Relaxed crystal structures

LuHfNi2P2 (P63/mmc), relaxed in r2SCAN:
{"group": "P6_3/mmc", "cell": {"a": 3.799, "c": 14.495}, "sites": [["Lu", "2a", 0, 0, 0], ["Hf", "2b", 0, 0, 0.25], ["Ni", "4f", "1/3", "2/3", 0.145], ["P", "4f", "1/3", "2/3", 0.6235]]}

HfW2B6 (P63/mmc), relaxed in r2SCAN:
{"group": "P6_3/mmc", "cell": {"a": 3.052, "c": 20.898}, "sites": [["Hf", "2c", "1/3", "2/3", 0.25], ["W", "4f", "1/3", "2/3", 0.0906], ["B", "4e", 0, 0, 0.1662], ["B", "4f", "1/3", "2/3", 0.8342], ["B", "4f", "1/3", "2/3", 0.9847]]}

HfTa2B6 (P63/mmc), relaxed in r2SCAN:
{"group": "P6_3/mmc", "cell": {"a": 5.38, "c": 6.701}, "sites": [["Hf", "2c", "1/3", "2/3", 0.25], ["Ta", "2b", 0, 0, 0.25], ["Ta", "2d", "1/3", "2/3", 0.75], ["B", "12i", 0.3324, 0, 0]]}

HfTiTaB6 (P63/mmc), relaxed in r2SCAN:
{"group": "P6_3/mmc", "cell": {"a": 5.342, "c": 6.683}, "sites": [["Hf", "2b", 0, 0, 0.25], ["Ti", "2c", "1/3", "2/3", 0.25], ["Ta", "2d", "1/3", "2/3", 0.75], ["B", "12i", 0.336, 0, 0]]}

HfTaVB6 (P63/mmc), relaxed in r2SCAN:
{"group": "P6_3/mmc", "cell": {"a": 5.321, "c": 6.616}, "sites": [["Hf", "2b", 0, 0, 0.25], ["V", "2c", "1/3", "2/3", 0.25], ["Ta", "2d", "1/3", "2/3", 0.75], ["B", "12i", 0.3367, 0, 0]]}
